Relaxed structures from a DFT study of an O vacancy in amorphous Ga2O3

They can include metastable forms and reference structures, such as a clean host or a free molecule. Learned potentials proposed many of the starting structures, and made any amorphous part.

A periodic cell (Ga72O107, charge +2), relaxed in r2SCAN:
179
Lattice="12.7443 0 0 0 12.7443 0 0 0 12.7443" pbc="T T T"
Ga 7.741 12.085 0.231
O 3.389 11.137 0.274
O 0.935 12.413 0.251
O 4.366 3.888 0.502
O 8.879 10.565 0.576
Ga 1.619 10.69 0.607
Ga 11.762 12.397 0.586
Ga 8 7.217 0.729
O 9.773 7.776 0.677
O 6.127 11.301 0.733
O 7.717 5.43 0.82
Ga 8.567 3.789 1.02
O 1.628 5.119 1.023
O 5.145 6.404 0.962
Ga 5.963 4.657 1.176
O 12.725 7.431 1.243
Ga 5.889 9.521 1.164
O 10.844 1.101 1.255
Ga 2.026 1.18 1.39
O 11.561 10.809 1.548
O 8.166 0.524 1.569
O 6.97 3.087 1.607
Ga 11.806 2.71 1.739
Ga 4.458 11.828 1.696
Ga 3.044 4.143 1.764
Ga 11.026 7.468 1.926
O 7.016 8.293 1.875
O 3.047 7.713 2.028
O 10.024 3.658 2.06
O 0.551 1.772 2.219
Ga 1.511 6.66 2.18
Ga 9.693 10.426 2.246
O 1.447 9.977 2.293
O 5.271 0.565 2.387
O 3.052 2.505 2.448
Ga 6.857 1.494 2.513
O 4.644 10.136 2.496
O 2.792 12.665 2.637
Ga 9.577 0.872 2.817
Ga 4.566 6.617 2.76
O 5.643 5.027 3.038
O 10.752 8.987 3.017
Ga 3.06 9.303 2.974
O 3.074 5.421 3.122
Ga 12.488 10.165 3.113
O 12.228 3.949 3.228
O 10.57 6.418 3.282
Ga 4.104 1.468 3.507
O 8.097 10.106 3.486
O 9.975 11.865 3.488
Ga 10.546 4.628 3.568
O 0.075 11.815 3.835
Ga 7.008 8.618 3.868
O 8.006 1.288 3.96
O 10.801 1.679 3.978
O 0.904 6.576 3.959
O 5.313 7.79 3.987
O 5.679 2.257 4.246
O 8.285 7.313 4.301
Ga 1.692 12.694 4.263
Ga 0.188 2.848 4.52
Ga 5.659 4.065 4.596
Ga 10.017 7.997 4.56
Ga 11.64 0.221 4.663
O 2.938 8.981 4.72
O 12.678 9.298 4.84
Ga 2.213 5.452 4.851
Ga 8.966 11.075 4.876
O 3.113 1.27 5.049
O 1.797 3.657 5.042
O 0.486 1.151 5.141
O 9.435 4.519 5.061
Ga 6.879 0.966 5.414
Ga 0.085 7.39 5.405
O 2.599 11.558 5.388
Ga 8.164 5.881 5.515
O 9.947 9.647 5.485
Ga 4.461 8.187 5.697
O 5.427 12.419 5.742
O 6.679 4.94 5.821
O 3.341 6.615 5.795
O 11.044 7.025 5.82
O 6.412 9.338 5.777
O 4.285 4.159 5.877
O 7.918 12.088 5.954
O 11.98 3.538 6.088
Ga 1.982 9.896 6.067
O 10.919 12.003 6.129
Ga 3.04 2.82 6.245
Ga 11.637 10.181 6.255
Ga 3.72 0.004 6.416
Ga 10.193 3.585 6.515
O 1.012 5.735 6.537
Ga 6.477 11.058 6.519
O 1.09 8.19 6.806
O 8.466 7.068 6.927
O 5.577 7.186 6.944
O 6.966 1.977 6.958
Ga 5.1 5.379 7.145
O 3.503 9.261 7.125
O 0.545 10.753 7.079
O 9.831 1.936 7.208
Ga 0.459 4.169 7.302
Ga 7.076 8.268 7.334
O 4.065 1.661 7.364
Ga 2.385 6.793 7.401
Ga 10.223 6.944 7.622
Ga 10.699 0.262 7.677
O 11.186 8.96 7.659
O 1.969 3.196 7.778
O 9.8 4.907 7.809
O 8.151 9.943 7.878
O 2.889 11.976 7.991
O 12.471 0.683 8.143
Ga 8.22 1.536 8.249
O 5.692 10.915 8.204
Ga 5.493 2.329 8.265
O 3.534 5.583 8.31
Ga 1.021 12.009 8.348
O 5.828 4.163 8.449
Ga 0.05 8.207 8.378
O 11.888 6.58 8.505
Ga 3.904 10.46 8.452
O 9.182 0.037 8.748
Ga 9.796 9.663 8.804
O 12.484 3.855 9.027
O 1.844 7.275 9.16
O 6.646 8.38 9.237
O 10.983 11.121 9.201
O 6.437 1.106 9.316
O 9.555 7.794 9.291
Ga 9 4.465 9.408
Ga 12.49 1.97 9.485
Ga 7.047 10.215 9.472
O 8.332 2.788 9.626
Ga 2.505 3.087 9.577
O 0.461 9.3 9.741
Ga 11.869 5.44 9.895
O 7.671 5.615 9.961
O 4.193 2.705 10.123
Ga 3.031 6.013 10.088
Ga 7.939 7.406 10.103
O 3.539 9.67 10.085
O 1.418 1.736 10.208
Ga 6.009 4.752 10.205
O 0.976 11.825 10.217
Ga 5.535 0.111 10.532
O 11.041 1.674 10.497
Ga 2.053 8.683 10.523
O 8.83 10.325 10.456
Ga 9.724 12.193 10.467
O 10.377 4.689 10.65
Ga 12.2 10.668 10.604
O 1.994 4.536 10.728
O 3.793 12.288 10.66
O 4.829 6.042 10.78
O 6.107 11.091 10.818
Ga 2.138 0.286 11.208
Ga 7.543 2.082 11.282
O 8.315 0.241 11.445
O 12.643 6.272 11.412
O 11.227 9.113 11.536
Ga 4.404 10.552 11.505
Ga 10.679 3.057 11.59
O 6.338 3.581 11.555
O 2.716 7.24 11.572
O 11.146 11.85 11.675
O 7.916 8.082 11.813
O 5.918 1.148 12.037
Ga 4.593 2.515 11.983
Ga 9.429 9.286 12.032
O 1.133 9.381 12.14
Ga 0.784 4.782 12.184
Ga 4.439 7.199 12.232
Ga 12.547 8.02 12.208
O 8.993 2.879 12.265
O 5.007 8.945 12.391
O 2.925 1.471 12.521
O 12.159 3.541 12.676

A periodic cell (Ga72O107, charge +2), relaxed in HSE06:
179
Lattice="12.7443 0 0 0 12.7443 0 0 0 12.7443" pbc="T T T"
Ga 7.744 12.08 0.232
O 0.937 12.389 0.229
O 3.396 11.133 0.274
O 4.383 3.867 0.524
O 8.882 10.561 0.576
Ga 1.626 10.68 0.599
Ga 11.767 12.4 0.58
Ga 8.001 7.213 0.725
O 9.764 7.775 0.692
O 6.131 11.294 0.734
O 7.706 5.43 0.823
Ga 8.563 3.791 1.012
O 1.636 5.124 1.02
O 5.117 6.392 0.969
Ga 5.962 4.66 1.203
O 12.718 7.419 1.241
Ga 5.878 9.518 1.161
O 10.831 1.088 1.255
Ga 2.033 1.181 1.38
O 8.152 0.528 1.563
O 6.979 3.097 1.632
O 11.561 10.82 1.556
Ga 11.792 2.694 1.742
Ga 4.463 11.829 1.692
Ga 3.046 4.147 1.763
Ga 11.023 7.464 1.928
O 7.001 8.283 1.86
O 10.03 3.683 2.04
O 3.034 7.712 2.054
O 0.535 1.745 2.16
Ga 1.503 6.656 2.183
Ga 9.703 10.415 2.238
O 1.449 9.982 2.29
O 5.256 0.574 2.384
Ga 6.845 1.493 2.51
O 3.029 2.512 2.451
O 4.634 10.136 2.484
O 2.788 12.676 2.638
Ga 9.559 0.847 2.81
Ga 4.553 6.618 2.765
O 10.757 8.984 3.013
Ga 3.055 9.307 2.978
O 5.631 5.033 3.052
O 3.067 5.418 3.125
Ga 12.492 10.175 3.111
O 12.216 3.917 3.242
O 10.581 6.416 3.286
Ga 4.091 1.48 3.504
O 8.096 10.075 3.477
O 9.954 11.848 3.48
Ga 10.544 4.628 3.557
O 0.072 11.818 3.842
Ga 7.01 8.593 3.853
O 7.978 1.256 3.955
O 10.769 1.66 3.962
O 0.903 6.579 3.965
O 5.31 7.794 3.981
O 5.667 2.262 4.244
O 8.294 7.308 4.304
Ga 1.687 12.703 4.254
Ga 11.636 0.23 4.649
Ga 0.195 2.878 4.559
Ga 5.663 4.065 4.603
Ga 10.021 8.007 4.561
O 2.956 9.013 4.728
O 12.671 9.305 4.835
Ga 2.213 5.468 4.856
Ga 8.945 11.054 4.857
O 0.478 1.166 5.108
O 3.112 1.286 5.054
O 1.803 3.676 5.067
O 9.453 4.524 5.064
Ga 6.871 0.947 5.415
Ga 0.088 7.41 5.402
O 2.582 11.58 5.396
Ga 8.174 5.876 5.516
O 9.953 9.657 5.476
Ga 4.468 8.192 5.697
O 6.696 4.931 5.819
O 3.332 6.635 5.791
O 11.051 7.042 5.818
O 6.405 9.329 5.784
O 5.419 12.414 5.751
O 4.293 4.172 5.883
O 7.903 12.06 5.939
O 11.993 3.543 6.118
Ga 1.996 9.911 6.079
O 10.944 12.018 6.129
Ga 3.055 2.833 6.258
Ga 11.641 10.192 6.251
Ga 3.714 0.015 6.413
Ga 10.204 3.6 6.521
O 1.019 5.745 6.55
Ga 6.463 11.046 6.517
O 1.089 8.199 6.804
O 8.473 7.07 6.92
O 5.583 7.177 6.932
O 6.97 1.947 6.963
O 3.506 9.267 7.129
O 0.551 10.748 7.09
O 9.834 1.949 7.202
Ga 5.105 5.378 7.154
Ga 0.481 4.183 7.319
Ga 7.078 8.262 7.329
O 4.074 1.666 7.362
Ga 2.388 6.806 7.401
Ga 10.229 6.949 7.616
Ga 10.709 0.288 7.662
O 11.186 8.97 7.651
O 1.987 3.208 7.794
O 9.803 4.913 7.811
O 8.146 9.935 7.883
O 2.89 11.977 7.986
O 12.474 0.686 8.154
O 5.691 10.904 8.204
Ga 8.234 1.538 8.25
Ga 5.506 2.32 8.263
O 3.545 5.608 8.308
Ga 1.022 12.011 8.349
Ga 0.046 8.22 8.371
O 5.819 4.155 8.452
O 11.885 6.594 8.509
Ga 3.904 10.466 8.455
O 9.21 0.054 8.749
Ga 9.79 9.658 8.797
O 12.501 3.867 9.036
O 1.85 7.281 9.155
O 6.654 8.369 9.231
O 10.968 11.099 9.216
O 6.439 1.108 9.328
O 9.556 7.796 9.281
Ga 9.003 4.466 9.407
Ga 12.498 1.979 9.493
Ga 7.041 10.202 9.47
O 8.333 2.792 9.617
Ga 2.507 3.085 9.596
O 0.444 9.277 9.764
Ga 11.872 5.45 9.892
O 7.671 5.611 9.952
O 4.191 2.706 10.136
Ga 3.035 6.013 10.084
Ga 7.947 7.399 10.095
O 3.527 9.68 10.085
O 1.422 1.73 10.21
Ga 6.014 4.744 10.205
O 0.973 11.816 10.21
Ga 5.533 0.108 10.538
O 11.056 1.703 10.503
Ga 2.053 8.678 10.52
O 8.818 10.316 10.457
Ga 9.715 12.169 10.464
O 10.38 4.697 10.64
Ga 12.192 10.665 10.602
O 1.997 4.54 10.732
O 3.792 12.286 10.665
O 4.831 6.027 10.782
O 6.095 11.085 10.808
Ga 2.136 0.278 11.209
Ga 7.546 2.076 11.273
O 8.314 0.232 11.443
O 12.645 6.271 11.412
O 6.343 3.568 11.543
Ga 4.401 10.547 11.502
Ga 10.681 3.075 11.593
O 2.733 7.24 11.556
O 11.227 9.115 11.56
O 11.146 11.855 11.669
O 7.936 8.065 11.805
O 5.92 1.147 12.034
Ga 4.601 2.512 11.985
Ga 9.427 9.282 12.032
O 1.147 9.358 12.148
Ga 0.782 4.786 12.188
Ga 4.447 7.19 12.225
Ga 12.549 8.018 12.209
O 8.99 2.889 12.256
O 5.007 8.938 12.387
O 2.928 1.462 12.518
O 12.153 3.556 12.681

A periodic cell (Ga72O107, charge +2), relaxed in r2SCAN:
179
Lattice="12.7443 0 0 0 12.7443 0 0 0 12.7443" pbc="T T T"
Ga 7.87 12.086 0.249
O 3.473 11.161 0.273
O 4.149 3.933 0.387
O 1.01 12.44 0.467
O 9.753 7.681 0.629
O 8.933 10.548 0.613
Ga 1.709 10.709 0.65
Ga 11.872 12.364 0.73
Ga 7.978 7.106 0.756
O 6.241 11.279 0.751
O 7.62 5.335 0.901
O 1.553 5.205 0.955
O 5.129 6.387 0.972
Ga 8.393 3.682 1.088
Ga 5.969 9.473 1.103
Ga 5.769 4.569 1.166
Ga 2.3 1.097 1.307
O 12.686 7.481 1.29
O 11.248 1.164 1.525
O 1.213 2.564 1.53
O 6.754 2.951 1.53
O 8.329 0.588 1.552
Ga 12.151 2.8 1.558
O 11.564 10.753 1.615
Ga 2.738 3.893 1.726
Ga 4.589 11.749 1.72
Ga 10.959 7.391 1.938
O 7.068 8.276 1.886
O 3.032 7.647 2.074
Ga 1.474 6.627 2.181
O 3.541 2.347 2.302
O 9.657 3.25 2.3
O 1.509 9.932 2.302
Ga 9.711 10.455 2.307
Ga 6.912 1.395 2.502
O 4.708 10.043 2.465
O 5.441 0.302 2.664
O 2.84 12.616 2.662
Ga 4.493 6.518 2.769
Ga 9.66 1.2 2.887
O 5.575 4.963 3.04
O 10.683 8.904 3.034
Ga 3.119 9.248 2.983
O 2.95 5.276 3.066
O 10.435 6.216 3.147
Ga 12.549 10.115 3.118
O 12.126 3.814 3.154
Ga 10.386 4.46 3.504
O 8.104 10.149 3.502
O 10.011 11.98 3.514
Ga 4.218 1.342 3.611
O 0.124 11.821 3.744
Ga 6.968 8.639 3.847
O 8.031 1.329 3.979
O 0.846 6.554 3.956
O 5.286 7.742 3.97
O 10.834 1.735 4.264
O 8.25 7.336 4.292
Ga 1.732 12.662 4.28
O 5.704 2.219 4.373
Ga 11.627 0.13 4.617
Ga 5.592 4.031 4.604
Ga 9.934 8.071 4.596
Ga 12.713 2.829 4.651
O 2.952 9.005 4.737
Ga 2.164 5.399 4.822
O 12.648 9.311 4.84
Ga 8.957 11.166 4.868
O 1.67 3.614 5.024
O 0.487 1.12 5.059
O 3.097 1.25 5.068
O 9.35 4.512 5.065
Ga 6.875 1.006 5.444
Ga 0.045 7.383 5.396
O 2.598 11.546 5.435
Ga 8.097 5.897 5.492
O 9.915 9.715 5.495
O 3.29 6.606 5.75
Ga 4.445 8.168 5.679
O 6.603 4.961 5.806
O 10.989 7.072 5.787
O 6.383 9.355 5.771
O 5.408 12.438 5.816
O 4.193 4.157 5.859
O 7.901 12.13 5.982
Ga 1.975 9.89 6.098
O 10.927 12.008 6.144
Ga 2.949 2.815 6.228
O 11.897 3.603 6.163
Ga 11.598 10.18 6.284
Ga 3.699 0.011 6.476
Ga 10.093 3.624 6.521
O 0.974 5.751 6.526
Ga 6.472 11.067 6.552
O 1.038 8.205 6.797
O 8.423 7.094 6.897
O 5.535 7.193 6.937
O 6.934 2.006 6.998
Ga 5.053 5.38 7.123
O 0.509 10.753 7.089
O 9.761 1.983 7.215
O 3.461 9.235 7.164
Ga 7.037 8.282 7.336
O 3.989 1.688 7.392
Ga 0.39 4.242 7.362
Ga 2.359 6.822 7.369
Ga 10.663 0.361 7.6
Ga 10.166 6.982 7.618
O 11.138 8.998 7.71
O 1.885 3.218 7.77
O 9.727 4.946 7.805
O 8.138 9.957 7.894
O 2.834 11.966 8.016
O 12.429 0.7 8.166
O 5.672 10.904 8.234
Ga 8.169 1.527 8.287
Ga 5.435 2.339 8.292
O 3.488 5.596 8.286
O 5.791 4.18 8.439
Ga 0.02 8.223 8.39
Ga 0.96 11.99 8.371
O 11.86 6.579 8.459
Ga 3.882 10.461 8.474
O 9.23 0.082 8.767
Ga 9.771 9.7 8.905
O 12.4 3.875 9.077
O 1.809 7.303 9.139
O 6.608 8.364 9.228
O 6.432 1.112 9.321
O 9.53 7.757 9.303
Ga 8.897 4.503 9.377
O 10.97 11.155 9.371
Ga 12.472 1.991 9.499
Ga 2.487 3.134 9.541
Ga 7.054 10.185 9.501
O 8.334 2.794 9.659
O 0.432 9.326 9.753
Ga 11.768 5.505 9.899
O 7.588 5.634 9.961
O 4.174 2.717 10.068
Ga 2.989 6.054 10.062
Ga 7.902 7.422 10.127
O 3.521 9.64 10.097
O 1.409 1.776 10.201
Ga 5.934 4.778 10.197
O 0.982 11.853 10.252
Ga 5.59 0.067 10.541
O 10.997 1.659 10.527
Ga 2.011 8.699 10.532
O 8.762 10.162 10.491
O 3.852 12.222 10.535
Ga 9.968 12.519 10.508
O 10.275 4.736 10.624
O 1.943 4.577 10.669
Ga 12.202 10.66 10.726
O 4.761 6.068 10.769
O 6.133 11.057 10.859
Ga 2.253 0.298 11.042
Ga 7.51 2.091 11.291
O 8.391 0.255 11.441
O 12.58 6.348 11.383
Ga 10.569 3.126 11.545
O 6.281 3.598 11.545
Ga 4.423 10.51 11.488
O 2.651 7.258 11.585
O 11.204 9.146 11.598
O 11.245 11.942 11.802
Ga 4.588 2.535 11.949
O 7.831 8.012 11.867
O 5.94 1.148 12.018
Ga 0.759 4.875 12.118
Ga 9.375 9.229 12.064
O 1.091 9.474 12.148
O 8.944 2.873 12.306
Ga 4.376 7.17 12.264
Ga 12.519 8.065 12.273
O 3.081 1.332 12.388
O 4.989 8.914 12.392
O 12.032 3.681 12.596

A periodic cell (Ga72O107, charge +2), relaxed in HSE06:
179
Lattice="12.7443 0 0 0 12.7443 0 0 0 12.7443" pbc="T T T"
Ga 7.885 12.079 0.245
O 3.48 11.156 0.273
O 4.163 3.913 0.396
O 1.012 12.425 0.493
O 9.745 7.683 0.639
O 8.942 10.542 0.615
Ga 1.717 10.702 0.65
Ga 11.88 12.354 0.742
Ga 7.981 7.091 0.759
O 6.254 11.271 0.753
O 1.558 5.213 0.949
O 7.606 5.325 0.907
O 5.101 6.377 0.978
Ga 8.375 3.667 1.077
Ga 5.968 9.469 1.1
Ga 5.761 4.569 1.19
Ga 2.3 1.097 1.303
O 12.672 7.47 1.294
O 8.323 0.588 1.544
O 11.257 1.156 1.526
O 1.219 2.571 1.48
Ga 12.163 2.781 1.543
O 6.742 2.949 1.539
O 11.565 10.746 1.633
Ga 2.737 3.897 1.715
Ga 4.6 11.744 1.711
Ga 10.946 7.375 1.947
O 7.058 8.262 1.877
O 3.017 7.647 2.104
Ga 1.464 6.625 2.185
O 3.509 2.353 2.318
O 9.619 3.219 2.302
O 1.517 9.936 2.306
Ga 9.717 10.438 2.308
Ga 6.903 1.383 2.49
O 4.704 10.041 2.452
O 5.421 0.315 2.648
O 2.833 12.629 2.67
Ga 4.475 6.517 2.773
Ga 9.641 1.199 2.885
O 10.668 8.884 3.042
Ga 3.122 9.25 2.992
O 12.114 3.78 3.144
O 5.554 4.964 3.051
O 2.932 5.276 3.066
O 10.406 6.158 3.089
Ga 12.562 10.126 3.124
Ga 10.372 4.424 3.485
O 8.102 10.123 3.501
O 9.995 11.969 3.505
Ga 4.207 1.35 3.61
Ga 6.966 8.618 3.836
O 0.122 11.824 3.751
O 8 1.294 3.972
O 0.833 6.56 3.96
O 5.279 7.744 3.966
O 10.803 1.725 4.261
O 8.259 7.339 4.298
Ga 1.73 12.669 4.275
O 5.689 2.22 4.382
Ga 11.621 0.141 4.6
Ga 5.599 4.031 4.614
Ga 9.918 8.116 4.62
Ga 12.731 2.849 4.65
O 2.974 9.042 4.749
Ga 2.153 5.418 4.822
O 12.63 9.32 4.839
Ga 8.934 11.17 4.847
O 0.482 1.137 5.011
O 3.097 1.262 5.076
O 1.674 3.636 5.051
O 9.366 4.511 5.064
Ga 6.856 0.994 5.445
Ga 0.039 7.404 5.394
Ga 8.113 5.893 5.486
O 9.913 9.751 5.503
O 2.576 11.568 5.451
O 3.268 6.626 5.744
Ga 4.446 8.169 5.68
O 6.622 4.958 5.801
O 10.983 7.096 5.778
O 6.376 9.346 5.78
O 5.399 12.427 5.823
O 4.204 4.172 5.866
O 7.884 12.114 5.972
Ga 1.99 9.903 6.117
O 10.962 12.03 6.145
Ga 2.969 2.827 6.235
O 11.911 3.595 6.167
Ga 11.603 10.2 6.288
Ga 3.696 0.021 6.477
Ga 10.109 3.638 6.518
O 0.967 5.761 6.537
Ga 6.463 11.056 6.556
O 1.033 8.214 6.793
O 8.428 7.095 6.887
O 5.533 7.183 6.925
O 6.933 1.976 7.007
Ga 5.056 5.379 7.131
O 0.517 10.746 7.11
O 9.768 2 7.205
O 3.463 9.244 7.174
Ga 7.036 8.273 7.331
O 4.005 1.692 7.39
Ga 0.413 4.236 7.353
Ga 2.35 6.827 7.368
Ga 10.677 0.39 7.582
Ga 10.168 6.986 7.615
O 11.136 9.019 7.709
O 1.905 3.225 7.777
O 9.74 4.954 7.801
O 8.128 9.951 7.901
O 2.837 11.971 8.018
O 12.434 0.703 8.18
O 5.671 10.899 8.239
Ga 8.187 1.535 8.281
Ga 5.443 2.332 8.303
O 3.491 5.617 8.284
O 5.781 4.176 8.443
Ga 0.015 8.244 8.385
Ga 0.966 11.993 8.379
O 11.857 6.603 8.465
Ga 3.883 10.469 8.481
O 9.265 0.11 8.766
Ga 9.759 9.699 8.91
O 12.418 3.882 9.069
O 1.814 7.315 9.136
O 6.61 8.346 9.218
O 6.448 1.125 9.346
O 9.53 7.755 9.288
Ga 8.911 4.509 9.37
O 10.946 11.146 9.405
Ga 12.481 2.002 9.502
Ga 7.046 10.164 9.502
O 8.348 2.802 9.645
Ga 2.49 3.14 9.553
O 0.421 9.317 9.773
Ga 11.783 5.512 9.889
O 7.598 5.633 9.948
O 4.169 2.704 10.072
Ga 2.992 6.062 10.057
Ga 7.911 7.422 10.121
O 3.509 9.655 10.101
O 1.414 1.78 10.202
Ga 5.948 4.78 10.195
O 0.987 11.854 10.255
Ga 5.598 0.062 10.545
O 11.011 1.674 10.533
Ga 2.009 8.699 10.533
O 8.737 10.106 10.493
O 3.862 12.224 10.534
Ga 9.999 12.553 10.511
O 10.292 4.736 10.607
O 1.946 4.585 10.67
Ga 12.192 10.655 10.734
O 4.765 6.055 10.769
O 6.126 11.051 10.853
Ga 2.267 0.302 11.028
Ga 7.51 2.084 11.265
O 8.409 0.249 11.439
O 12.583 6.346 11.383
Ga 10.567 3.139 11.545
O 6.285 3.581 11.519
Ga 4.424 10.507 11.488
O 2.671 7.263 11.57
O 11.203 9.146 11.619
O 11.264 11.953 11.809
Ga 4.599 2.528 11.945
O 7.84 7.978 11.866
O 5.948 1.144 12.014
Ga 0.757 4.878 12.12
Ga 9.371 9.213 12.07
O 1.099 9.456 12.161
O 8.937 2.883 12.289
Ga 4.389 7.165 12.254
Ga 12.516 8.063 12.281
O 3.088 1.316 12.388
O 4.995 8.909 12.389
O 12.026 3.687 12.598

A periodic cell (Ga72O107), relaxed in r2SCAN:
179
Lattice="12.7443 0 0 0 12.7443 0 0 0 12.7443" pbc="T T T"
O 3.413 11.192 0.203
Ga 7.883 12.081 0.258
O 0.836 12.281 0.442
O 4.194 3.681 0.537
O 8.911 10.521 0.636
Ga 1.687 10.617 0.605
O 10.927 3.932 0.734
O 9.771 7.73 0.686
Ga 8.012 7.101 0.777
O 6.215 11.344 0.775
Ga 11.717 12.303 0.771
O 1.625 5.031 0.922
O 7.757 5.324 0.915
O 5.165 6.294 0.861
Ga 1.934 0.926 1.043
Ga 5.905 4.501 1.046
Ga 8.682 3.702 1.09
Ga 5.954 9.548 1.139
O 12.693 7.388 1.278
O 6.905 2.954 1.395
O 8.312 0.568 1.553
O 11.201 1.1 1.622
O 1.125 2.456 1.605
O 11.511 10.676 1.641
Ga 12.037 2.808 1.656
Ga 4.504 11.876 1.655
Ga 2.818 3.696 1.906
O 7.034 8.288 1.868
Ga 10.978 7.301 1.973
O 3.063 7.642 1.999
Ga 1.526 6.526 2.097
O 5.183 0.695 2.263
O 1.508 9.935 2.298
Ga 9.686 10.378 2.346
O 4.641 10.164 2.432
O 2.732 0.065 2.495
Ga 6.864 1.458 2.452
O 9.291 3.11 2.699
Ga 4.537 6.496 2.668
O 5.633 4.974 2.95
Ga 3.123 9.223 2.95
Ga 9.576 1.145 2.978
O 2.967 5.318 3.039
O 10.352 6.133 3.134
O 10.68 8.831 3.077
Ga 12.56 10.154 3.132
Ga 3.983 1.862 3.221
O 12.063 3.768 3.273
Ga 10.315 4.389 3.541
O 8.085 10.134 3.523
O 10.008 11.919 3.544
O 0.134 11.892 3.68
Ga 6.963 8.626 3.839
O 0.862 6.607 3.9
O 5.263 7.776 3.894
O 7.875 1.042 3.959
Ga 1.755 0.033 4.182
O 5.674 2.268 4.198
O 8.249 7.354 4.321
O 10.759 1.666 4.36
Ga 5.648 4.063 4.526
Ga 11.642 0.121 4.651
Ga 12.717 2.833 4.711
Ga 9.927 8.102 4.654
O 2.977 9.088 4.716
Ga 2.175 5.463 4.786
O 3.149 1.324 4.88
O 12.658 9.379 4.851
Ga 8.919 11.189 4.894
O 1.669 3.669 4.96
O 0.503 1.135 5.099
O 9.381 4.549 5.165
Ga 6.752 0.979 5.413
Ga 0.059 7.409 5.37
O 2.561 11.622 5.354
Ga 8.13 5.906 5.511
O 9.91 9.752 5.527
Ga 4.466 8.229 5.64
O 4.214 4.223 5.746
O 3.291 6.69 5.686
O 6.617 4.986 5.768
O 11.01 7.092 5.801
O 6.365 9.363 5.757
O 5.395 12.395 5.81
Ga 2.993 2.853 6.085
Ga 1.964 9.966 6.072
O 7.89 12.116 6.059
O 11.916 3.61 6.198
O 10.961 12.046 6.207
Ga 11.6 10.226 6.326
Ga 3.676 0.061 6.353
O 0.99 5.811 6.471
Ga 10.125 3.643 6.591
Ga 6.472 11.055 6.599
O 1.032 8.258 6.777
O 6.934 2.067 6.894
O 8.455 7.089 6.915
O 5.561 7.217 6.874
Ga 5.081 5.399 7.049
O 3.447 9.304 7.143
O 0.524 10.818 7.101
O 4.006 1.723 7.253
O 9.744 2.012 7.253
Ga 0.455 4.282 7.32
Ga 2.381 6.909 7.309
Ga 7.055 8.272 7.337
O 2.011 3.342 7.643
Ga 10.709 0.434 7.665
Ga 10.189 6.931 7.669
O 11.157 9.021 7.721
O 9.76 4.939 7.884
O 8.129 9.925 7.902
O 2.824 12.041 7.961
Ga 8.128 1.491 8.232
Ga 5.453 2.315 8.212
O 3.554 5.704 8.177
O 12.409 0.804 8.31
O 5.668 10.835 8.261
O 5.747 4.177 8.395
Ga 0.029 8.229 8.389
Ga 0.932 12.121 8.357
O 11.89 6.586 8.494
Ga 3.845 10.534 8.472
O 9.235 0.096 8.771
Ga 9.783 9.706 8.914
O 6.394 0.911 9.04
O 12.485 3.921 8.987
O 1.846 7.329 9.097
O 6.634 8.295 9.234
O 9.564 7.755 9.306
Ga 2.615 3.124 9.378
O 10.963 11.169 9.369
Ga 8.977 4.401 9.466
Ga 7.062 10.112 9.525
O 8.136 2.78 9.623
Ga 12.534 2.159 9.803
O 0.432 9.314 9.77
O 1.588 1.678 9.884
Ga 11.86 5.44 9.919
O 7.662 5.59 9.944
O 4.256 2.585 9.982
Ga 3.123 6.11 9.955
Ga 6.003 4.775 10.14
Ga 7.954 7.378 10.133
O 3.515 9.651 10.082
O 1.013 11.829 10.243
Ga 5.709 0.021 10.437
O 3.953 12.188 10.443
O 2.249 4.566 10.542
Ga 2.022 8.675 10.523
O 8.76 10.084 10.496
Ga 9.995 12.672 10.52
O 10.911 1.682 10.571
O 10.344 4.725 10.652
O 4.893 6.142 10.662
Ga 12.176 10.658 10.701
Ga 2.364 0.282 10.831
O 6.176 11.017 10.883
O 8.351 0.238 11.429
Ga 7.524 2.143 11.377
O 12.742 6.282 11.361
O 12.684 3.299 11.538
O 2.756 7.234 11.515
Ga 4.435 10.512 11.468
O 6.214 3.678 11.588
O 11.235 9.113 11.613
Ga 10.75 3.217 11.762
O 11.183 11.908 11.809
O 5.935 1.169 11.875
Ga 4.571 2.506 11.884
O 7.864 7.964 11.87
Ga 1.014 4.74 11.968
Ga 9.399 9.211 12.081
O 8.945 2.894 12.228
Ga 4.478 7.183 12.186
O 1.138 9.334 12.165
O 2.976 1.291 12.308
Ga 12.525 7.962 12.253
O 5.005 8.944 12.414
